Relaxed structures: P3121 BeF2(10-10) on P2/c ScNbO4(010)

1 cell of BeF2(10-10) on 1 of ScNbO4(010), with [1-210] along [100]; the film is strained by +4.7% and −0.3% in the plane and −0.9% along its normal. The learned potential PET-MAD placed the film on the substrate, for up to three pairs of terminations. DFT then relaxed up to 6 Å on each side of the interface, with the rest of the substrate held and the rest of the film rigid, and the same atoms of each slab alone.

The interface (15 Be, 30 F, 8 Nb, 32 O and 8 Sc atoms), relaxed in r2SCAN+rVV10:
93
Lattice="4.8177 0 0 0.1017 5.0879 0 0 0 56" pbc="T T F"
O 3.614 2.811 7.101
O 1.344 4.837 7.1
Sc 4.837 1.281 7.753
Nb 2.477 3.823 8.161
O 3.496 0.254 8.736
O 1.362 2.305 8.74
O 3.542 2.808 9.873
O 1.423 4.832 9.873
Nb 2.436 1.275 10.38
Sc 0.078 3.816 11.068
O 3.683 0.456 11.509
O 1.183 2.088 11.509
O 3.739 3.017 12.762
O 1.231 4.614 12.762
Sc 0.025 1.272 13.156
Nb 2.485 3.816 13.912
O 3.47 0.313 14.36
O 1.399 2.231 14.36
O 3.521 2.857 15.551
O 1.45 4.775 15.551
Nb 2.434 1.272 15.998
Sc 0.076 3.816 16.754
O 3.688 0.473 17.149
O 1.181 2.071 17.149
O 3.739 3.017 18.434
O 1.231 4.614 18.434
Sc 0.025 1.272 18.829
Nb 2.485 3.816 19.585
O 3.47 0.313 20.032
O 1.399 2.231 20.032
O 3.521 2.857 21.223
O 1.45 4.775 21.223
Nb 2.434 1.272 21.671
Sc 0.076 3.816 22.427
O 3.688 0.473 22.821
O 1.181 2.071 22.821
O 3.766 3.034 24.116
O 1.247 4.638 24.093
Sc 4.827 1.261 24.494
Nb 2.493 3.834 25.245
O 1.433 2.228 25.586
O 3.501 0.303 25.788
O 1.379 4.793 26.866
O 3.431 2.919 26.955
Nb 2.298 1.337 27.346
Sc 4.765 4.002 27.998
O 0.977 2.174 28.204
O 3.411 0.514 28.702
F 0.593 3.995 29.909
Be 3.452 1.034 30.266
F 2.457 2.243 30.404
F 4.814 1.649 30.755
Be 1.049 2.793 30.808
F 3.106 4.986 31.231
F 1.271 3.463 32.196
Be 2.299 4.595 32.502
F 1.459 0.765 32.999
F 3.256 4.089 33.606
F 4.316 1.88 34.138
Be 0.918 1.3 34.341
Be 3.328 2.954 34.661
F 1.915 2.354 34.897
F 0.825 0.106 35.328
F 3.881 3.531 35.987
Be 4.823 4.673 36.457
F 3.84 0.763 36.944
F 0.877 4.127 37.605
F 1.873 1.871 38.094
Be 3.3 1.296 38.289
Be 0.902 2.961 38.628
F 4.29 2.377 38.826
F 3.233 0.106 39.288
F 1.472 3.531 39.947
Be 2.414 4.673 40.417
F 1.431 0.763 40.904
F 3.286 4.127 41.565
F 4.282 1.871 42.054
Be 0.891 1.296 42.249
Be 3.311 2.961 42.588
F 1.881 2.377 42.786
F 0.825 0.106 43.248
F 3.873 3.54 43.912
Be 4.818 4.68 44.377
F 3.853 0.778 44.88
F 0.877 4.149 45.534
F 1.966 1.955 46.055
Be 3.371 1.336 46.236
Be 0.953 2.997 46.582
F 4.382 2.362 46.776
F 3.219 0.139 47.234
F 1.446 3.672 47.891
Be 2.099 5.008 48.12
F 1.46 0.965 48.891

The strained slab of P3121 BeF2(10-10) alone (15 Be and 30 F atoms), relaxed in r2SCAN+rVV10:
45
Lattice="4.8177 0 0 0.1017 5.0879 0 0 0 33.6" pbc="T T F"
F 0.904 4.245 7.219
F 2.504 2.15 7.398
Be 1.272 3.054 7.938
Be 3.592 1.38 8.039
F 0.114 1.971 8.138
F 3.276 0.195 8.886
F 1.76 3.383 9.427
Be 2.453 4.631 9.976
F 1.376 0.632 10.464
F 3.334 4.175 11.168
F 4.369 1.924 11.603
Be 0.935 1.258 11.804
Be 3.368 2.974 12.151
F 1.97 2.315 12.297
F 0.814 0.109 12.846
F 3.87 3.534 13.505
Be 4.812 4.676 13.974
F 3.829 0.766 14.461
F 0.866 4.129 15.123
F 1.862 1.874 15.612
Be 3.289 1.299 15.807
Be 0.891 2.963 16.146
F 4.279 2.38 16.344
F 3.222 0.109 16.806
F 1.461 3.534 17.465
Be 2.403 4.676 17.934
F 1.42 0.766 18.421
F 3.275 4.129 19.083
F 4.271 1.874 19.572
Be 0.88 1.299 19.767
Be 3.3 2.963 20.106
F 1.87 2.38 20.304
F 0.814 0.109 20.766
F 3.862 3.543 21.43
Be 4.807 4.683 21.895
F 3.842 0.781 22.398
F 0.866 4.152 23.051
F 1.954 1.958 23.573
Be 3.36 1.339 23.754
Be 0.942 3 24.1
F 4.371 2.365 24.294
F 3.208 0.142 24.752
F 1.435 3.675 25.409
Be 2.087 5.011 25.638
F 1.449 0.968 26.409

The interface (15 Be, 30 F, 8 Nb, 32 O and 8 Sc atoms), relaxed in r2SCAN+rVV10:
93
Lattice="4.8177 0 0 0.1017 5.0879 0 0 0 56" pbc="T T F"
O 3.614 2.811 7.252
O 1.344 4.837 7.251
Sc 4.837 1.281 7.905
Nb 2.477 3.823 8.313
O 3.496 0.254 8.887
O 1.362 2.305 8.892
O 3.542 2.808 10.025
O 1.423 4.832 10.024
Nb 2.436 1.275 10.532
Sc 0.078 3.816 11.22
O 3.683 0.456 11.66
O 1.183 2.088 11.661
O 3.739 3.017 12.913
O 1.231 4.614 12.913
Sc 0.025 1.272 13.308
Nb 2.485 3.816 14.064
O 3.47 0.313 14.511
O 1.399 2.231 14.511
O 3.521 2.857 15.702
O 1.45 4.775 15.702
Nb 2.434 1.272 16.149
Sc 0.076 3.816 16.905
O 3.688 0.473 17.3
O 1.181 2.071 17.3
O 3.739 3.017 18.586
O 1.231 4.614 18.586
Sc 0.025 1.272 18.98
Nb 2.485 3.816 19.736
O 3.47 0.313 20.183
O 1.399 2.231 20.183
O 3.521 2.857 21.375
O 1.45 4.775 21.375
Nb 2.434 1.272 21.822
Sc 0.076 3.816 22.578
O 3.688 0.473 22.973
O 1.181 2.071 22.973
O 1.245 4.631 24.231
O 3.751 3.031 24.279
Sc 4.839 1.269 24.645
Nb 2.496 3.866 25.404
O 1.395 2.264 25.804
O 3.447 0.352 25.857
O 1.335 4.827 26.987
O 3.481 2.924 27.13
Nb 2.312 1.375 27.471
Sc 0.083 3.927 28.255
O 1.099 2.154 28.555
O 3.386 0.349 28.702
F 1.322 4.501 29.827
Be 2.763 4.968 30.035
F 3.706 3.733 30.48
F 2.635 0.93 31.153
F 0.406 2.171 31.732
Be 4.128 3.251 31.928
Be 1.819 1.707 32.205
F 2.774 2.864 32.595
F 4.727 4.319 32.86
F 1.596 0.817 33.428
Be 0.413 0.051 34.025
F 4.126 1 34.558
F 1.096 4.326 35.21
F 2.091 2.071 35.699
Be 3.519 1.495 35.894
Be 1.12 3.16 36.233
F 4.508 2.577 36.431
F 3.452 0.306 36.893
F 1.69 3.731 37.552
Be 2.632 4.872 38.022
F 1.649 0.962 38.508
F 3.504 4.326 39.17
F 4.5 2.071 39.659
Be 1.11 1.495 39.854
Be 3.529 3.16 40.193
F 2.1 2.577 40.391
F 1.043 0.306 40.853
F 4.099 3.731 41.512
Be 0.223 4.872 41.982
F 4.058 0.962 42.468
F 1.096 4.326 43.13
F 2.091 2.071 43.619
Be 3.517 1.479 43.817
Be 1.119 3.162 44.153
F 4.518 2.548 44.373
F 3.444 0.275 44.8
F 1.645 3.772 45.473
Be 2.613 4.878 45.944
F 1.804 1.03 46.487
F 3.527 4.238 47.048
F 0.337 2.505 47.894
Be 3.792 3.038 47.883
Be 1.442 1.367 48.007
F 2.725 2.223 48.496
F 1.082 0.189 48.749

The strained slab of P3121 BeF2(10-10) alone (15 Be and 30 F atoms), relaxed in r2SCAN+rVV10:
45
Lattice="4.8177 0 0 0.1017 5.0879 0 0 0 33.6" pbc="T T F"
F 1.503 3.558 7.324
Be 2.216 4.563 7.991
F 1.639 0.885 8.217
F 3.436 4.277 8.852
F 4.55 2.08 9.398
Be 1.139 1.487 9.549
Be 3.56 3.135 9.905
F 2.151 2.517 10.12
F 1.032 0.28 10.551
F 4.084 3.756 11.223
Be 0.212 4.889 11.698
F 4.061 0.991 12.187
F 1.092 4.352 12.85
F 2.087 2.097 13.339
Be 3.515 1.522 13.534
Be 1.116 3.186 13.873
F 4.504 2.603 14.071
F 3.448 0.332 14.534
F 1.686 3.757 15.192
Be 2.628 4.899 15.662
F 1.645 0.989 16.149
F 3.5 4.352 16.811
F 4.496 2.097 17.299
Be 1.106 1.522 17.495
Be 3.525 3.186 17.834
F 2.096 2.603 18.032
F 1.039 0.332 18.494
F 4.095 3.757 19.153
Be 0.22 4.899 19.622
F 4.054 0.989 20.109
F 1.092 4.352 20.771
F 2.087 2.097 21.259
Be 3.514 1.505 21.458
Be 1.115 3.188 21.793
F 4.514 2.574 22.013
F 3.44 0.301 22.441
F 1.641 3.798 23.114
Be 2.609 4.905 23.585
F 1.8 1.057 24.128
F 3.523 4.264 24.689
F 0.333 2.531 25.535
Be 3.788 3.064 25.524
Be 1.438 1.393 25.648
F 2.721 2.25 26.137
F 1.078 0.215 26.39
